Relaxed structures from a DFT study of these cases:
- an O vacancy with added H and F near the interface of amorphous Al2O3 on bixbyite In2O3(001)
- an O vacancy near the interface of amorphous Al2O3 on bixbyite In2O3(001)

They can include metastable forms and reference structures, such as a clean host or a free molecule. Learned potentials proposed many of the starting structures, and made any amorphous part.

A periodic cell (Al44FHIn48O137, charge +2), relaxed in r2SCAN:
231
Lattice="10.1571 0 0 0 10.1571 0 0 0 26.5713" pbc="T T T"
O 9.629 3.231 -0.001
O 8.824 6.336 0.032
O 6.518 4.057 0.095
O 1.991 4.511 0.314
O 3.893 9.483 0.338
In 2.698 7.786 0.964
In 7.893 2.701 1.114
In 0.104 4.955 1.126
In 0.228 9.849 1.075
In 5.306 0.584 1.239
In 7.619 7.769 1.165
In 2.72 2.773 1.255
In 5.377 5.439 1.294
O 9.326 1.255 2.091
O 1.22 6.453 2.142
O 6.319 9.111 2.134
O 4.219 4.034 2.226
O 4.022 6.801 2.347
O 1.736 9.184 2.406
O 3.679 1.338 2.543
O 8.739 4.138 2.488
O 6.811 6.355 2.542
O 9.089 8.678 2.474
O 6.516 1.757 2.612
O 1.378 3.643 2.692
In 7.834 0.138 3.321
In 2.669 5.258 3.315
In 0.491 7.774 3.649
In 9.978 2.684 3.686
In 5.524 7.779 3.673
In 4.932 2.684 3.762
In 2.67 0.167 3.991
In 7.8 5.237 4.069
O 1.353 1.711 4.825
O 6.446 3.694 4.828
O 9.113 6.826 4.799
O 4.008 8.743 4.761
O 8.742 1.283 4.869
O 3.665 4.153 4.899
O 1.738 6.368 4.88
O 6.794 9.213 4.854
O 6.322 6.457 5.241
O 1.254 9.122 5.206
O 4.104 1.353 5.276
O 9.21 4.043 5.265
In 0.155 0.507 6.209
In 2.685 2.724 6.207
In 7.775 2.71 6.221
In 5.217 4.92 6.227
In 0.162 5.604 6.207
In 2.674 7.793 6.205
In 7.758 7.799 6.197
In 5.233 9.985 6.198
O 6.331 1.382 7.191
O 1.268 4.069 7.192
O 4.1 6.46 7.194
O 9.184 9.139 7.173
O 8.732 6.38 7.544
O 3.645 9.225 7.542
O 1.713 1.305 7.569
O 9.106 1.741 7.635
O 6.791 4.141 7.556
O 1.342 6.838 7.646
O 6.416 8.773 7.623
O 4.016 3.686 7.668
In 7.75 0.19 8.386
In 2.68 5.264 8.412
In 0.483 2.731 8.723
In 4.862 7.817 8.726
In 9.949 7.804 8.729
In 5.564 2.732 8.755
In 2.685 0.194 9.074
In 7.762 5.267 9.064
O 9.1 3.683 9.85
O 6.41 6.855 9.829
O 4.008 1.765 9.919
O 1.327 8.79 9.867
O 8.717 9.246 9.929
O 6.791 1.306 9.96
O 1.693 4.16 9.966
O 3.628 6.408 9.957
O 1.239 1.388 10.324
O 6.349 4.095 10.307
O 9.185 6.46 10.314
O 4.097 9.174 10.326
In 5.234 5.652 11.249
In 7.742 7.806 11.232
In 5.194 0.57 11.282
In 2.629 2.715 11.292
In 7.763 2.758 11.263
In 0.118 4.894 11.27
In 2.657 7.84 11.255
In 0.133 10.021 11.254
O 4.092 4.082 12.116
O 1.21 6.457 12.295
O 6.322 9.201 12.251
O 9.22 1.436 12.361
O 8.713 4.165 12.612
O 6.75 6.452 12.607
O 9.107 8.793 12.605
O 6.42 1.821 12.679
O 3.993 6.938 12.687
O 1.665 9.204 12.667
O 3.572 1.316 12.802
O 1.326 3.664 12.752
In 7.803 0.185 13.333
In 2.692 5.303 13.34
In 4.83 2.771 13.707
In 0.415 7.756 13.78
In 5.438 7.995 13.778
In 9.955 2.766 13.941
In 7.907 5.442 14.083
In 2.497 0.118 14.256
F 6.457 3.962 14.811
O 3.8 4.266 14.764
O 8.878 7.122 14.813
O 4.205 9.274 14.963
O 1.027 1.403 15.103
O 6.986 9.337 15.055
O 2.058 6.277 15.184
O 6.36 6.728 15.219
O 8.712 1.011 15.273
O 9.225 4.223 15.266
O 5.652 1.684 15.461
O 1.112 8.868 15.495
H 5.886 6.459 16.013
Al 7.801 7.981 15.959
Al 10.105 0.065 16.121
Al 7.142 0.771 16.061
Al 4.627 0.294 16.21
Al 3.006 4.837 16.215
O 1.503 3.848 16.39
O 3.19 1.144 16.496
Al 6.103 3.471 16.483
Al 1.595 7.284 16.616
Al 10.088 4.736 16.691
Al 1.742 2.068 16.781
O 9.023 8.98 16.936
O 4.485 3.781 17.155
O 0.061 6.447 17.164
O 7.204 4.715 17.262
O 6.016 10.133 17.312
O 7.128 2.196 17.373
O 2.872 6.093 17.516
O 7.005 7.502 17.5
O 0.522 0.973 17.571
O 1.401 8.33 18.117
O 9.613 3.837 18.213
Al 9.748 7.98 18.345
O 2.196 2.736 18.52
Al 7.893 3.435 18.52
Al 7.281 6.045 18.553
O 4.276 8.739 18.598
Al 3.906 3.08 18.651
Al 5.953 8.361 18.7
Al 6.437 0.983 18.754
Al 2.824 5.798 19.231
Al 0.712 0.614 19.313
Al 0.823 3.54 19.326
Al 2.71 8.7 19.264
O 4.854 1.732 19.355
O 8.772 6.86 19.463
O 6.039 6.821 19.631
O 9.705 9.42 19.636
O 6.88 9.633 19.64
O 7.562 2.002 19.733
O 3.945 4.487 19.73
O 7.102 4.542 19.669
O 2.365 0.194 19.862
O 1.386 5.051 19.984
O 0.187 2.119 20.186
O 2.571 7.219 20.295
Al 8.308 9.592 20.739
Al 3.928 0.92 20.809
Al 6.018 5.519 20.853
Al 6.516 2.549 21.065
Al 8.613 6.693 21.275
O 3.204 2.434 21.602
Al 3.856 4.241 21.561
Al 1.671 6.169 21.641
O 5.626 1.157 21.726
Al 9.334 2.248 21.659
O 5.579 3.89 21.711
O 4.488 6.058 21.655
O 7.896 8.265 21.838
O 3.793 9.459 21.805
O 9.101 0.502 21.987
O 7.385 5.689 21.965
O 7.833 2.943 22.128
O 10.092 6.129 22.05
Al 4.013 7.652 22.24
O 0.177 3.384 22.53
O 2.398 4.661 22.452
Al 1.859 2.843 22.804
O 2.375 7.37 22.846
O 1.468 0.949 22.904
Al 7.055 4.21 23.194
Al 2.926 10.129 23.2
Al 10.149 0.054 23.406
Al 6.961 8.229 23.419
Al 5.749 1.123 23.502
Al 10.012 4.95 23.455
O 5.231 7.748 23.576
O 0.095 8.56 23.958
O 6.941 9.985 23.995
O 4.112 0.907 24.107
O 6.188 2.7 24.137
O 6.173 5.337 24.239
O 8.51 4.626 24.26
O 7.973 7.326 24.504
O 1.692 3.188 24.576
O 0.916 5.872 24.576
Al 1.766 7.702 24.563
O 2.486 9.355 24.662
O 9.503 1.081 24.751
Al 4.868 6.353 24.901
O 4.105 4.568 25.204
Al 2.352 4.903 25.238
Al 7.954 0.358 25.389
Al 7.517 5.742 25.366
Al 9.462 7.769 25.434
O 3.159 6.801 25.464
Al 0.499 2.274 25.562
Al 5.293 3.287 25.551
Al 3.244 0.482 25.748
O 6.034 6.728 26.321
O 0.901 8.069 26.323
O 8.641 9.164 26.323
O 4.245 2.026 26.417
O 1.615 1.185 26.509
O 6.959 1.196 26.503

A periodic cell (Al44FHIn48O137, charge +2), relaxed in r2SCAN:
231
Lattice="10.1571 0 0 0 10.1571 0 0 0 26.5713" pbc="T T T"
O 6.489 4.051 0.11
O 1.991 4.523 0.297
O 3.893 9.498 0.341
In 2.696 7.799 0.95
In 7.889 2.72 1.103
In 0.098 4.976 1.093
In 7.615 7.778 1.138
In 0.226 9.86 1.059
In 5.309 0.595 1.235
In 2.716 2.784 1.25
In 5.371 5.451 1.269
O 9.324 1.265 2.083
O 1.212 6.456 2.135
O 6.318 9.116 2.127
O 4.214 4.049 2.227
O 4.019 6.81 2.332
O 1.728 9.189 2.405
O 3.677 1.345 2.544
O 8.744 4.152 2.476
O 6.809 6.364 2.526
O 9.084 8.682 2.463
O 6.516 1.762 2.616
O 1.377 3.647 2.686
In 7.83 0.139 3.308
In 2.665 5.262 3.302
In 0.483 7.775 3.637
In 9.977 2.686 3.671
In 5.522 7.78 3.657
In 4.926 2.687 3.754
In 2.667 0.164 3.982
In 7.793 5.237 4.052
O 1.345 1.707 4.822
O 6.442 3.693 4.826
O 9.109 6.822 4.8
O 4.005 8.733 4.76
O 8.74 1.279 4.861
O 3.656 4.152 4.9
O 1.732 6.363 4.878
O 6.792 9.209 4.853
O 6.314 6.452 5.233
O 1.25 9.115 5.204
O 4.098 1.347 5.275
O 9.202 4.039 5.258
In 0.146 0.496 6.196
In 2.678 2.715 6.197
In 7.77 2.701 6.209
In 5.211 4.913 6.218
In 0.155 5.595 6.201
In 2.667 7.783 6.2
In 7.75 7.788 6.189
In 5.224 9.97 6.191
O 6.328 1.365 7.179
O 1.26 4.057 7.194
O 4.096 6.447 7.205
O 9.179 9.124 7.174
O 3.638 9.207 7.546
O 1.707 1.287 7.567
O 9.099 1.725 7.629
O 6.779 4.128 7.556
O 8.718 6.369 7.553
O 1.331 6.823 7.649
O 6.407 8.746 7.631
O 4.006 3.672 7.665
In 7.745 0.168 8.372
In 2.674 5.249 8.406
In 0.484 2.704 8.713
In 5.552 2.711 8.739
In 4.853 7.8 8.736
In 9.933 7.787 8.734
In 2.663 0.168 9.073
In 7.741 5.256 9.065
O 9.097 3.665 9.827
O 6.775 1.278 9.933
O 3.998 1.741 9.914
O 6.385 6.835 9.888
O 1.31 8.76 9.881
O 8.698 9.224 9.938
O 1.704 4.129 9.968
O 3.614 6.379 9.973
O 1.224 1.364 10.336
O 6.341 4.079 10.309
O 9.15 6.441 10.336
O 4.075 9.154 10.327
In 7.762 2.71 11.22
In 0.125 4.87 11.228
In 5.182 0.549 11.275
In 2.641 2.678 11.3
In 5.208 5.61 11.272
In 2.658 7.821 11.27
In 7.713 7.799 11.259
In 0.107 9.992 11.265
O 4.1 4.033 12.168
O 6.279 9.167 12.245
O 1.184 6.429 12.293
O 9.185 1.386 12.372
O 6.41 1.826 12.627
O 8.739 4.107 12.565
O 9.072 8.764 12.634
O 1.325 3.633 12.746
O 6.712 6.418 12.73
O 3.992 6.892 12.712
O 1.642 9.173 12.667
O 3.564 1.289 12.816
In 2.657 5.263 13.319
In 7.717 0.17 13.367
In 4.851 2.692 13.791
In 0.387 7.73 13.773
In 9.96 2.713 13.909
In 5.453 7.947 13.856
In 7.962 5.34 14.013
In 2.489 0.086 14.251
O 3.827 4.302 14.783
H 4.934 5.693 14.785
O 8.819 7.023 14.83
F 6.531 3.859 14.959
O 4.104 9.12 14.988
O 6.963 9.089 14.966
O 0.998 1.38 15.095
O 5.676 1.37 15.233
O 9.236 4.178 15.249
O 1.997 6.255 15.175
O 8.65 0.911 15.265
O 5.559 6.177 15.375
O 1.057 8.848 15.48
Al 7.993 8.083 15.966
Al 10.12 0.111 16.122
Al 4.636 0.194 16.136
Al 7.108 0.907 16.145
Al 2.931 4.887 16.214
O 1.496 3.827 16.338
O 3.236 1.165 16.364
Al 5.879 4.713 16.377
Al 1.553 7.297 16.621
Al 10.107 4.743 16.66
Al 1.8 2.069 16.773
O 9.076 9.039 16.987
O 0.005 6.46 17.14
O 4.495 4.017 17.167
O 7.356 4.847 17.33
O 7.011 7.492 17.286
O 5.987 10.07 17.27
O 2.763 6.103 17.527
O 0.577 0.999 17.569
O 7.316 1.97 17.563
O 1.386 8.373 18.102
O 9.635 3.856 18.196
Al 7.903 3.416 18.336
Al 7.524 6.25 18.42
Al 9.79 8.111 18.421
O 2.295 2.789 18.466
Al 5.879 8.253 18.525
O 4.202 8.559 18.472
Al 4.029 3.127 18.626
Al 6.484 0.832 18.794
Al 2.837 5.815 19.247
Al 0.716 0.635 19.328
O 4.903 1.712 19.318
Al 0.879 3.538 19.304
Al 2.701 8.706 19.254
O 6.091 6.584 19.361
O 8.827 6.916 19.449
O 6.78 9.38 19.552
O 6.862 3.9 19.665
O 4.006 4.517 19.739
O 9.678 9.484 19.655
O 2.393 0.213 19.818
O 1.422 5.034 19.993
O 7.667 1.413 20.074
O 0.22 2.146 20.168
O 2.502 7.243 20.279
Al 5.972 5.392 20.692
Al 8.182 9.826 20.697
Al 3.94 0.969 20.805
Al 6.549 2.579 20.961
Al 8.59 6.808 21.29
O 4.524 6.134 21.534
Al 9.301 2.241 21.631
O 3.17 2.48 21.557
Al 3.852 4.258 21.578
Al 1.667 6.208 21.646
O 5.57 1.224 21.721
O 7.397 5.643 21.718
O 5.554 3.899 21.787
O 7.843 8.369 21.802
O 3.793 9.479 21.776
O 9.173 0.511 22.036
O 10.081 6.192 22.03
O 7.814 2.95 22.125
Al 4.043 7.681 22.221
O 0.17 3.401 22.495
O 2.409 4.707 22.469
Al 1.844 2.855 22.787
O 2.409 7.389 22.84
O 1.513 0.972 22.919
Al 7.006 4.226 23.13
Al 2.961 10.14 23.199
Al 0.035 0.075 23.416
Al 10.005 4.971 23.41
Al 6.944 8.324 23.393
Al 5.75 1.195 23.479
O 5.224 7.803 23.572
O 0.13 8.572 23.954
O 6.935 10.054 23.985
O 4.128 0.931 24.113
O 6.194 2.744 24.159
O 8.484 4.686 24.185
O 6.173 5.418 24.155
O 7.976 7.395 24.446
Al 1.777 7.718 24.548
O 1.695 3.206 24.562
O 0.917 5.883 24.55
O 2.506 9.368 24.66
O 9.529 1.089 24.772
Al 4.869 6.386 24.881
O 4.123 4.595 25.203
Al 2.356 4.914 25.214
Al 7.52 5.813 25.277
Al 7.96 0.393 25.377
Al 9.468 7.803 25.408
O 3.159 6.817 25.458
Al 0.508 2.296 25.558
Al 5.281 3.29 25.564
Al 3.25 0.497 25.744
O 6.046 6.743 26.293
O 0.901 8.089 26.325
O 8.636 9.183 26.308
O 4.239 2.035 26.424
O 1.62 1.206 26.512
O 6.965 1.206 26.511
O 9.62 3.257 26.549
O 8.82 6.363 26.549

A periodic cell (Al44FHIn48O137, charge +2), relaxed in HSE06:
231
Lattice="10.1571 0 0 0 10.1571 0 0 0 26.5713" pbc="T T T"
O 9.605 3.255 -0.001
O 6.448 4.016 0.166
O 1.97 4.495 0.296
O 3.885 9.509 0.372
In 2.699 7.806 0.97
In 7.884 2.712 1.121
In 0.099 4.964 1.112
In 0.226 9.864 1.085
In 7.629 7.777 1.162
In 5.312 0.592 1.251
In 2.724 2.786 1.27
In 5.381 5.45 1.297
O 9.325 1.262 2.107
O 6.328 9.111 2.143
O 1.213 6.445 2.154
O 4.208 4.059 2.253
O 4.023 6.81 2.345
O 1.725 9.188 2.424
O 8.749 4.144 2.493
O 6.817 6.364 2.545
O 9.089 8.684 2.488
O 3.683 1.349 2.565
O 6.514 1.749 2.635
O 1.384 3.643 2.704
In 7.834 0.141 3.327
In 2.667 5.258 3.32
In 9.987 2.682 3.686
In 0.492 7.771 3.651
In 5.533 7.781 3.672
In 4.932 2.689 3.767
In 2.679 0.163 3.996
In 7.806 5.235 4.068
O 1.358 1.704 4.84
O 6.453 3.692 4.84
O 9.123 6.814 4.816
O 4.019 8.736 4.772
O 8.755 1.279 4.874
O 3.67 4.149 4.92
O 1.742 6.365 4.891
O 6.802 9.204 4.867
O 6.33 6.449 5.244
O 1.266 9.114 5.215
O 4.112 1.345 5.288
O 9.214 4.04 5.271
In 0.162 0.496 6.206
In 2.697 2.712 6.211
In 7.786 2.701 6.22
In 5.228 4.91 6.229
In 0.171 5.593 6.214
In 2.682 7.784 6.209
In 7.764 7.786 6.199
In 5.239 9.972 6.202
O 6.349 1.364 7.188
O 1.281 4.057 7.208
O 4.111 6.446 7.209
O 9.193 9.124 7.181
O 1.726 1.288 7.583
O 9.121 1.723 7.634
O 6.798 4.127 7.57
O 8.739 6.372 7.567
O 6.423 8.75 7.638
O 3.657 9.204 7.556
O 4.03 3.672 7.677
O 1.348 6.819 7.656
In 7.766 0.168 8.374
In 2.697 5.248 8.408
In 0.506 2.703 8.723
In 5.577 2.712 8.747
In 4.874 7.794 8.737
In 9.953 7.79 8.738
In 2.688 0.172 9.083
In 7.772 5.252 9.076
O 9.13 3.672 9.834
O 6.804 1.285 9.932
O 4.03 1.74 9.932
O 6.41 6.831 9.892
O 1.331 8.766 9.884
O 8.722 9.225 9.937
O 1.733 4.128 9.978
O 3.643 6.376 9.969
O 1.254 1.37 10.348
O 6.371 4.078 10.321
O 9.181 6.445 10.345
O 4.096 9.153 10.324
In 7.796 2.71 11.223
In 0.179 4.888 11.234
In 5.22 0.533 11.269
In 2.673 2.688 11.311
In 5.238 5.609 11.274
In 2.677 7.818 11.262
In 7.732 7.803 11.258
In 0.128 9.999 11.261
O 4.133 4.043 12.206
O 1.239 6.424 12.324
O 6.303 9.154 12.258
O 9.206 1.387 12.385
O 8.803 4.113 12.542
O 6.44 1.802 12.614
O 9.093 8.772 12.621
O 6.74 6.412 12.733
O 4.015 6.897 12.68
O 1.663 9.181 12.662
O 3.587 1.299 12.819
O 1.403 3.655 12.782
In 7.737 0.157 13.378
In 2.757 5.282 13.383
In 0.409 7.745 13.749
In 4.889 2.678 13.764
In 10.019 2.72 13.888
In 5.454 7.895 13.858
In 8.029 5.352 13.981
In 2.508 0.089 14.244
F 6.546 3.945 14.798
O 8.844 7.04 14.807
O 4.006 4.338 14.884
O 6.969 9.081 14.982
O 4.14 9.153 14.951
O 1.003 1.357 15.083
O 9.261 4.166 15.216
O 2.027 6.211 15.193
O 8.66 0.868 15.277
O 5.714 1.409 15.25
O 5.592 6.369 15.53
O 1.07 8.819 15.474
Al 8.034 8.089 15.96
Al 10.138 0.091 16.119
Al 4.657 0.22 16.111
Al 5.65 4.681 16.14
Al 7.125 0.871 16.162
O 3.241 1.163 16.335
O 1.505 3.803 16.323
Al 2.937 4.872 16.251
H 5.943 6.92 16.263
Al 10.117 4.728 16.629
Al 1.541 7.273 16.627
Al 1.809 2.05 16.776
O 9.092 9.025 16.997
O 10.149 6.44 17.108
O 4.431 4.009 17.213
O 7.178 4.832 17.23
O 7.001 7.526 17.294
O 5.963 10.074 17.283
O 2.735 6.098 17.545
O 0.593 0.972 17.563
O 7.332 1.929 17.582
O 9.57 3.866 18.144
O 1.368 8.344 18.114
Al 7.815 3.459 18.236
Al 7.453 6.19 18.378
Al 9.772 8.091 18.433
O 2.257 2.772 18.473
O 4.192 8.541 18.523
Al 5.867 8.259 18.591
Al 3.989 3.127 18.661
Al 6.475 0.838 18.812
Al 0.705 0.625 19.328
O 4.889 1.722 19.342
Al 0.814 3.532 19.27
Al 2.777 5.795 19.259
Al 2.679 8.687 19.273
O 6.07 6.586 19.363
O 8.774 6.886 19.411
O 6.863 3.917 19.645
O 6.775 9.389 19.571
O 9.666 9.47 19.661
O 2.375 0.195 19.835
O 3.957 4.52 19.763
O 1.358 5.016 19.967
O 7.645 1.401 20.116
O 0.18 2.139 20.144
O 2.459 7.222 20.294
Al 5.953 5.4 20.701
Al 8.179 9.828 20.712
Al 3.929 0.971 20.831
Al 6.533 2.59 20.959
Al 8.57 6.798 21.266
O 4.511 6.144 21.547
Al 9.267 2.238 21.612
O 3.155 2.48 21.576
Al 3.831 4.262 21.586
O 5.548 1.239 21.741
O 7.377 5.648 21.724
Al 1.652 6.223 21.669
O 5.538 3.909 21.779
O 7.838 8.364 21.803
O 3.785 9.48 21.802
O 9.176 0.512 22.046
O 10.063 6.198 22.025
O 7.793 2.959 22.13
Al 4.039 7.682 22.252
O 0.147 3.393 22.483
O 2.38 4.711 22.457
Al 1.816 2.852 22.784
O 1.512 0.972 22.942
O 2.405 7.394 22.861
Al 7.001 4.234 23.138
Al 2.96 10.147 23.224
Al 0.032 0.087 23.432
Al 10.007 4.968 23.404
Al 6.943 8.334 23.399
Al 5.744 1.207 23.493
O 5.229 7.799 23.59
O 0.136 8.587 23.981
O 6.933 10.063 23.995
O 4.128 0.932 24.138
O 6.182 2.755 24.175
O 8.484 4.709 24.183
O 6.175 5.419 24.178
O 0.92 5.886 24.547
O 7.977 7.426 24.464
O 1.664 3.217 24.557
Al 1.778 7.723 24.57
O 2.512 9.37 24.683
O 9.524 1.092 24.79
Al 4.867 6.379 24.906
O 4.11 4.596 25.202
Al 2.342 4.91 25.222
Al 7.531 5.848 25.269
Al 7.958 0.391 25.392
Al 9.473 7.821 25.429
O 3.158 6.818 25.486
Al 0.501 2.304 25.577
Al 5.268 3.293 25.581
Al 3.247 0.501 25.766
O 6.051 6.727 26.313
O 0.906 8.095 26.348
O 8.643 9.191 26.336
O 4.23 2.035 26.444
O 1.614 1.216 26.531
O 6.966 1.195 26.534
O 8.821 6.376 26.559

A periodic cell (Al44FHIn48O137, charge +2), relaxed in HSE06:
231
Lattice="10.1571 0 0 0 10.1571 0 0 0 26.5713" pbc="T T T"
O 9.595 3.257 0.003
O 6.433 4.01 0.179
O 1.959 4.495 0.297
O 3.877 9.513 0.362
In 2.696 7.806 0.967
In 7.875 2.71 1.125
In 0.089 4.966 1.109
In 0.223 9.866 1.081
In 5.305 0.588 1.248
In 7.622 7.779 1.162
In 2.717 2.783 1.265
In 5.376 5.449 1.3
O 9.32 1.257 2.108
O 6.32 9.107 2.148
O 1.209 6.44 2.15
O 4.202 4.052 2.254
O 4.019 6.806 2.346
O 1.722 9.182 2.422
O 8.749 4.138 2.495
O 6.817 6.358 2.548
O 9.087 8.678 2.487
O 3.678 1.342 2.563
O 6.511 1.738 2.639
O 1.383 3.633 2.707
In 7.83 0.129 3.326
In 2.666 5.246 3.317
In 0.488 7.759 3.648
In 9.991 2.665 3.685
In 5.538 7.766 3.675
In 4.928 2.677 3.765
In 2.684 0.146 3.994
In 7.806 5.217 4.069
O 1.361 1.68 4.844
O 6.457 3.669 4.841
O 9.129 6.794 4.819
O 4.024 8.718 4.774
O 8.762 1.252 4.875
O 3.671 4.128 4.921
O 1.743 6.345 4.889
O 6.811 9.18 4.873
O 6.337 6.426 5.249
O 1.271 9.09 5.216
O 4.119 1.322 5.288
O 9.215 4.015 5.27
In 0.168 0.466 6.207
In 2.703 2.684 6.211
In 7.792 2.668 6.217
In 5.237 4.881 6.228
In 0.179 5.562 6.21
In 2.689 7.758 6.206
In 7.774 7.756 6.206
In 5.247 9.949 6.204
O 6.364 1.328 7.191
O 1.284 4.02 7.206
O 4.118 6.416 7.2
O 9.21 9.087 7.202
O 1.737 1.249 7.592
O 9.129 1.684 7.634
O 6.808 4.088 7.57
O 8.753 6.335 7.572
O 6.439 8.722 7.643
O 3.667 9.171 7.558
O 4.043 3.639 7.675
O 1.361 6.786 7.656
In 7.79 0.123 8.386
In 2.707 5.212 8.396
In 0.519 2.646 8.726
In 5.589 2.67 8.743
In 9.971 7.744 8.748
In 4.888 7.762 8.729
In 2.694 0.126 9.094
In 7.796 5.191 9.075
O 9.148 3.601 9.85
O 6.815 1.226 9.926
O 4.048 1.692 9.924
O 6.435 6.785 9.869
O 1.349 8.71 9.906
O 1.752 4.067 9.956
O 3.663 6.341 9.95
O 8.759 9.18 9.982
O 6.402 4.019 10.328
O 9.195 6.374 10.345
O 4.111 9.117 10.326
O 1.251 1.298 10.381
In 7.812 2.601 11.22
In 0.211 4.833 11.22
In 5.251 5.576 11.225
In 7.758 7.753 11.247
In 5.235 0.492 11.286
In 2.685 2.636 11.286
In 2.708 7.778 11.267
In 0.174 9.879 11.344
O 4.136 4.036 12.156
O 6.34 9.104 12.217
O 1.315 6.361 12.258
O 9.206 1.222 12.454
O 8.844 3.966 12.539
O 6.448 1.748 12.628
O 6.75 6.368 12.688
O 4.062 6.875 12.671
O 9.153 8.54 12.725
O 1.711 9.091 12.735
O 3.589 1.311 12.81
O 1.419 3.613 12.758
In 2.773 5.269 13.36
In 7.759 10.135 13.437
In 4.874 2.741 13.705
In 10.078 2.656 13.827
In 8.02 5.306 13.827
In 0.505 7.547 13.863
In 5.441 7.863 13.876
In 2.546 0.075 14.274
F 6.44 4.261 14.772
O 9.643 5.871 14.791
O 7.11 8.68 14.823
O 3.917 4.343 14.854
O 4.375 9.45 14.862
O 0.962 1.29 15.073
O 2.135 6.359 15.191
O 5.957 1.816 15.269
O 8.515 0.637 15.433
O 8.812 3.41 15.413
O 1.052 8.799 15.525
O 5.341 6.527 15.662
Al 7.63 2.108 15.865
Al 4.88 0.57 15.995
O 1.36 3.884 16.126
Al 10.134 0.017 16.182
O 3.334 1.37 16.203
Al 2.864 4.922 16.216
Al 5.6 4.873 16.208
H 5.773 7.114 16.323
Al 9.932 4.865 16.378
Al 7.434 9.127 16.465
Al 1.784 2.125 16.671
Al 1.544 7.304 16.688
O 9.051 9.062 17.131
O 6.105 0.027 17.159
O 4.409 4.091 17.196
O 10.15 6.516 17.191
O 7.155 5.022 17.252
O 6.793 7.75 17.409
O 0.631 1.01 17.534
O 7.324 2.206 17.589
O 2.693 6.102 17.568
O 9.539 4.026 18.066
O 1.384 8.409 18.148
O 2.215 2.912 18.334
Al 7.817 3.687 18.327
Al 7.427 6.409 18.347
Al 9.794 8.074 18.44
Al 3.954 3.185 18.62
Al 6.519 0.953 18.711
O 4.159 8.677 18.683
Al 5.771 8.279 18.828
Al 0.761 3.635 19.165
Al 0.677 0.691 19.309
O 4.88 1.776 19.278
Al 2.731 5.819 19.279
O 8.743 6.954 19.441
Al 2.622 8.755 19.37
O 6.08 6.633 19.458
O 6.756 9.512 19.561
O 6.824 4.013 19.709
O 9.679 9.512 19.682
O 3.912 4.54 19.764
O 2.337 0.29 19.861
O 1.317 5.05 19.991
O 7.657 1.491 20.067
O 0.15 2.236 20.072
O 2.419 7.245 20.321
Al 8.177 9.889 20.693
Al 3.922 1.005 20.796
Al 5.967 5.422 20.757
Al 6.517 2.626 20.957
Al 8.55 6.841 21.292
Al 9.256 2.297 21.566
O 3.149 2.5 21.571
Al 3.813 4.28 21.581
O 4.493 6.162 21.554
O 5.542 1.26 21.713
Al 1.625 6.233 21.683
O 5.518 3.929 21.81
O 7.37 5.693 21.791
O 7.81 8.416 21.791
O 3.763 9.492 21.784
O 9.164 0.574 22.022
O 10.039 6.228 22.046
O 7.78 2.989 22.126
Al 4.016 7.695 22.265
O 0.132 3.42 22.476
O 2.368 4.727 22.465
Al 1.801 2.876 22.774
O 1.494 0.998 22.935
O 2.386 7.403 22.873
Al 2.943 0.019 23.206
Al 6.991 4.243 23.162
Al 0.007 0.122 23.413
Al 9.988 4.985 23.412
Al 6.926 8.356 23.394
Al 5.732 1.227 23.474
O 5.216 7.812 23.595
O 0.119 8.623 23.973
O 6.918 10.084 23.988
O 4.119 0.952 24.12
O 6.177 2.763 24.179
O 8.474 4.715 24.205
O 6.162 5.425 24.201
O 7.965 7.444 24.454
O 1.647 3.232 24.552
O 0.905 5.902 24.554
Al 1.768 7.745 24.573
O 2.51 9.387 24.667
O 9.505 1.111 24.785
Al 4.855 6.39 24.916
O 4.096 4.606 25.213
Al 2.327 4.918 25.222
Al 7.524 5.87 25.27
Al 7.945 0.405 25.388
Al 9.462 7.843 25.419
O 3.147 6.833 25.494
Al 0.49 2.312 25.572
Al 5.256 3.301 25.584
Al 3.242 0.509 25.755
O 6.045 6.739 26.322
O 0.898 8.113 26.34
O 8.631 9.205 26.334
O 4.22 2.037 26.439
O 1.605 1.221 26.525
O 6.954 1.198 26.537
O 8.814 6.392 26.555
